Relaxed surfaces of NiCuSb2 (P-3m1)

Miller indices refer to the conventional cell with roughly a = 4.0 Å, c = 5.1 Å. A slab's termination, or an adsorbate's site, needn't be the most stable one. Unless it was free, the lattice is the bulk crystal's, which may come from another functional.

A (01-12) slab (4 Cu, 4 Ni and 8 Sb atoms), relaxed in RPBE:
16
Lattice="4.1436 0 0 0 8.8653 0 0 0 21.0885" pbc="T T F"
Sb 2.072 1.718 7.113
Ni 0 0.119 7.549
Sb 2.072 7.33 7.498
Cu 2.072 4.583 7.587
Sb 0 4.564 9.223
Cu 0 7.308 9.408
Ni 2.072 2.883 9.538
Sb 0 1.302 9.8
Sb 2.072 7.413 11.288
Ni 0 5.832 11.551
Cu 2.072 1.407 11.681
Sb 2.072 4.151 11.865
Cu 0 4.132 13.502
Ni 2.072 8.596 13.54
Sb 0 1.385 13.591
Sb 0 6.997 13.976

A (01-12) slab with CO added as an adsorbate (1 C, 8 Cu, 8 Ni, 1 O and 16 Sb atoms), relaxed in RPBE with the first 16 atoms held:
34
Lattice="8.2871 0 0 0 8.8653 0 0 0 21.0885" pbc="T T F"
Sb 2.072 1.718 5.863
Sb 6.215 1.718 5.863
Sb 2.072 7.33 6.248
Sb 6.215 7.33 6.248
Ni 0 0.119 6.299
Ni 4.144 0.119 6.299
Cu 2.072 4.583 6.337
Cu 6.215 4.583 6.337
Sb 0 4.564 7.973
Sb 4.144 4.564 7.973
Cu 0 7.308 8.158
Cu 4.144 7.308 8.158
Ni 2.072 2.883 8.288
Ni 6.215 2.883 8.288
Sb 0 1.302 8.55
Sb 4.144 1.302 8.55
Sb 6.213 7.406 10
Sb 2.069 7.448 10.214
Ni 4.142 5.833 10.297
Ni 8.284 5.832 10.297
Cu 6.216 1.39 10.366
Cu 2.074 1.363 10.519
Sb 2.071 4.139 10.617
Sb 6.213 4.146 10.606
Sb 4.224 1.475 12.296
Sb 8.205 1.476 12.298
Cu 4.155 4.174 12.272
Cu 8.273 4.172 12.27
Ni 6.215 8.613 12.255
Ni 2.07 8.662 12.606
Sb 4.235 6.956 12.706
Sb 8.194 6.954 12.705
C 2.064 0.084 14.366
O 2.05 0.225 15.516

A (01-12) slab with CO added as an adsorbate (1 C, 8 Cu, 8 Ni, 1 O and 16 Sb atoms), relaxed in RPBE with the first 16 atoms held:
34
Lattice="8.2871 0 0 0 8.8653 0 0 0 21.0885" pbc="T T F"
Sb 2.072 1.718 5.863
Sb 6.215 1.718 5.863
Sb 2.072 7.33 6.248
Sb 6.215 7.33 6.248
Ni 0 0.119 6.299
Ni 4.144 0.119 6.299
Cu 2.072 4.583 6.337
Cu 6.215 4.583 6.337
Sb 0 4.564 7.973
Sb 4.144 4.564 7.973
Cu 0 7.308 8.158
Cu 4.144 7.308 8.158
Ni 2.072 2.883 8.288
Ni 6.215 2.883 8.288
Sb 0 1.302 8.55
Sb 4.144 1.302 8.55
Sb 2.083 7.392 10.008
Sb 6.206 7.392 10.008
Ni 0.001 5.815 10.342
Ni 4.144 5.801 10.287
Cu 2.104 1.402 10.404
Cu 6.184 1.402 10.404
Sb 2.048 4.144 10.648
Sb 6.241 4.144 10.648
Sb 0.001 1.297 12.222
Ni 2.12 8.587 12.248
Ni 6.17 8.588 12.248
Sb 4.145 1.399 12.34
Cu 4.145 4.139 12.266
Cu 0.002 4.323 12.432
Sb 4.145 6.957 12.712
Sb 0.001 7.131 12.719
C 0.007 4.043 14.275
O 0.011 3.871 15.413
